Relaxed surfaces of CuAl2O4 (Fd-3m)

Miller indices refer to the conventional cell with roughly a = 8.1 Å. A slab's termination, or an adsorbate's site, needn't be the most stable one. Unless it was free, the lattice is the bulk crystal's, which may come from another functional.

A (100) slab with Cl added as an adsorbate (32 Al, 1 Cl, 16 Cu and 64 O atoms, net moment 0.8 μB), relaxed in RPBE with the first 58 atoms held:
113
Lattice="11.5808 0 0 0 11.7291 0 0 0 22.3802" pbc="T T F"
O 4.343 3.894 6.24
O 10.133 9.758 6.24
Cu 4.343 5.69 6.32
Cu 10.133 11.555 6.322
O 1.448 1.65 6.686
O 7.237 1.65 6.686
O 1.448 4.021 6.704
O 7.238 4.021 6.704
O 1.447 7.514 6.686
O 7.239 7.514 6.686
O 1.447 9.885 6.703
O 7.238 9.885 6.703
O 10.133 1.543 6.934
O 4.343 1.596 6.93
Al 2.905 2.819 6.871
Al 5.781 2.819 6.871
O 10.133 3.979 6.915
O 4.343 7.407 6.934
O 10.133 7.46 6.93
Al 8.695 8.683 6.872
Al 11.571 8.683 6.872
O 4.343 9.843 6.915
Al 0.04 2.837 7.004
Al 8.646 2.837 7.004
Al 2.856 8.701 7.004
Al 5.83 8.701 7.004
Cu 1.365 5.765 7.347
Cu 7.321 5.765 7.347
Cu 1.532 11.63 7.344
Cu 7.154 11.63 7.344
Al 4.343 1.381 8.755
O 3.103 2.955 8.764
O 5.583 2.955 8.764
Al 10.133 4.325 8.791
O 8.818 5.774 8.797
O 11.449 5.774 8.797
Al 10.133 7.245 8.755
O 8.893 8.82 8.764
O 11.373 8.82 8.764
Al 4.343 10.19 8.791
O 3.027 11.638 8.797
O 5.658 11.638 8.797
O 8.859 2.82 8.863
O 11.407 2.82 8.863
O 3.069 8.684 8.863
O 5.617 8.684 8.863
Al 10.133 1.348 9.019
Al 4.343 7.213 9.018
O 3.083 5.769 9.116
O 5.602 5.769 9.116
O 8.874 11.634 9.117
O 11.393 11.634 9.117
Al 4.343 4.328 9.2
Al 10.133 10.193 9.201
Cu 1.478 2.918 9.945
Cu 7.207 2.918 9.945
Cu 1.417 8.783 9.945
Cu 7.269 8.783 9.945
O 10.128 7.082 10.645
O 4.343 1.197 10.67
O 10.129 4.533 10.731
Al 2.906 11.696 10.657
Al 5.781 11.696 10.655
Al 8.726 5.838 10.767
Al 11.534 5.839 10.778
O 4.344 10.427 10.756
O 10.133 1.261 10.938
O 1.547 1.23 11.027
O 7.139 1.23 11.03
O 1.406 4.581 10.978
O 7.284 4.584 10.982
Al 2.886 5.85 11.028
Al 5.799 5.849 11.03
O 1.394 7.127 10.965
O 4.344 7.122 10.964
O 7.295 7.121 10.969
O 10.133 10.354 11.046
Al 0.009 11.713 11.043
Al 8.678 11.713 11.043
O 4.344 4.501 11.063
O 1.537 10.46 11.055
O 7.15 10.46 11.056
Cu 10.133 2.875 12.2
Cu 4.343 8.731 12.269
Cu 10.134 9.019 12.546
Cu 4.343 3.099 12.553
Al 1.392 4.379 12.839
Al 7.295 4.376 12.834
O 0.084 5.87 12.839
Al 1.417 7.357 12.828
Al 7.271 7.356 12.824
Al 1.425 1.465 12.901
Al 7.262 1.463 12.904
O 2.543 5.864 12.918
O 6.145 5.862 12.921
O 8.605 5.866 12.905
Al 1.456 10.271 12.923
Al 7.231 10.27 12.925
O 0.235 11.726 12.896
O 8.453 11.725 12.896
O 0.227 2.922 13.04
O 2.645 8.784 13.047
O 6.043 8.782 13.046
O 8.46 2.921 13.051
O 2.582 2.951 13.156
O 6.104 2.951 13.157
O 0.292 8.816 13.178
O 8.396 8.813 13.189
O 2.581 0.008 13.4
O 6.108 0.007 13.409
Cu 4.344 0.037 13.752
Cu 10.139 5.857 14.031
Cl 10.95 5.822 16.005

A (100) slab (32 Al, 16 Cu and 64 O atoms, net moment 0.1 μB), relaxed in RPBE with the first 58 atoms held:
112
Lattice="11.5808 0 0 0 11.7291 0 0 0 22.3802" pbc="T T F"
O 4.343 3.894 6.24
O 10.133 9.758 6.24
Cu 4.343 5.69 6.32
Cu 10.133 11.555 6.322
O 1.448 1.65 6.686
O 7.237 1.65 6.686
O 1.448 4.021 6.704
O 7.238 4.021 6.704
O 1.447 7.514 6.686
O 7.239 7.514 6.686
O 1.447 9.885 6.703
O 7.238 9.885 6.703
O 10.133 1.543 6.934
O 4.343 1.596 6.93
Al 2.905 2.819 6.871
Al 5.781 2.819 6.871
O 10.133 3.979 6.915
O 4.343 7.407 6.934
O 10.133 7.46 6.93
Al 8.695 8.683 6.872
Al 11.571 8.683 6.872
O 4.343 9.843 6.915
Al 0.04 2.837 7.004
Al 8.646 2.837 7.004
Al 2.856 8.701 7.004
Al 5.83 8.701 7.004
Cu 1.365 5.765 7.347
Cu 7.321 5.765 7.347
Cu 1.532 11.63 7.344
Cu 7.154 11.63 7.344
Al 4.343 1.381 8.755
O 3.103 2.955 8.764
O 5.583 2.955 8.764
Al 10.133 4.325 8.791
O 8.818 5.774 8.797
O 11.449 5.774 8.797
Al 10.133 7.245 8.755
O 8.893 8.82 8.764
O 11.373 8.82 8.764
Al 4.343 10.19 8.791
O 3.027 11.638 8.797
O 5.658 11.638 8.797
O 8.859 2.82 8.863
O 11.407 2.82 8.863
O 3.069 8.684 8.863
O 5.617 8.684 8.863
Al 10.133 1.348 9.019
Al 4.343 7.213 9.018
O 3.083 5.769 9.116
O 5.602 5.769 9.116
O 8.874 11.634 9.117
O 11.393 11.634 9.117
Al 4.343 4.328 9.2
Al 10.133 10.193 9.201
Cu 1.478 2.918 9.945
Cu 7.207 2.918 9.945
Cu 1.417 8.783 9.945
Cu 7.269 8.783 9.945
O 4.343 1.198 10.67
Al 8.699 5.832 10.657
Al 11.568 5.832 10.654
O 10.133 7.063 10.67
Al 2.908 11.697 10.656
Al 5.779 11.697 10.655
O 10.134 4.563 10.754
O 4.343 10.428 10.755
O 10.134 1.27 10.945
O 4.343 7.133 10.948
O 1.553 1.239 11.047
O 7.133 1.239 11.048
O 7.344 7.104 11.046
O 10.134 10.349 11.048
Al 8.682 11.713 11.05
O 4.343 4.486 11.05
O 1.35 4.595 11.07
O 7.335 4.594 11.066
Al 2.892 5.848 11.052
Al 5.795 5.848 11.051
O 1.341 7.104 11.05
O 1.546 10.457 11.068
O 7.14 10.458 11.069
Al 0.004 11.713 11.05
Cu 10.135 2.846 12.281
Cu 4.343 8.723 12.28
Cu 4.344 3.107 12.562
Cu 10.135 8.994 12.566
Al 1.427 1.462 12.922
Al 7.262 1.461 12.924
Al 1.443 4.4 12.936
Al 7.248 4.398 12.931
O 2.663 5.862 12.902
O 6.029 5.861 12.904
Al 1.47 7.33 12.922
Al 7.221 7.332 12.916
Al 1.454 10.269 12.937
Al 7.234 10.27 12.938
O 0.23 11.725 12.898
O 8.46 11.725 12.896
O 0.24 2.918 13.096
O 8.449 2.918 13.096
O 2.656 8.785 13.094
O 6.032 8.785 13.092
O 2.596 2.947 13.204
O 6.093 2.946 13.202
O 0.3 8.813 13.209
O 8.388 8.813 13.209
O 2.569 0.007 13.441
O 6.122 0.006 13.45
O 0.327 5.869 13.448
O 8.375 5.869 13.419
Cu 4.345 0.032 13.722
Cu 10.14 5.894 13.777
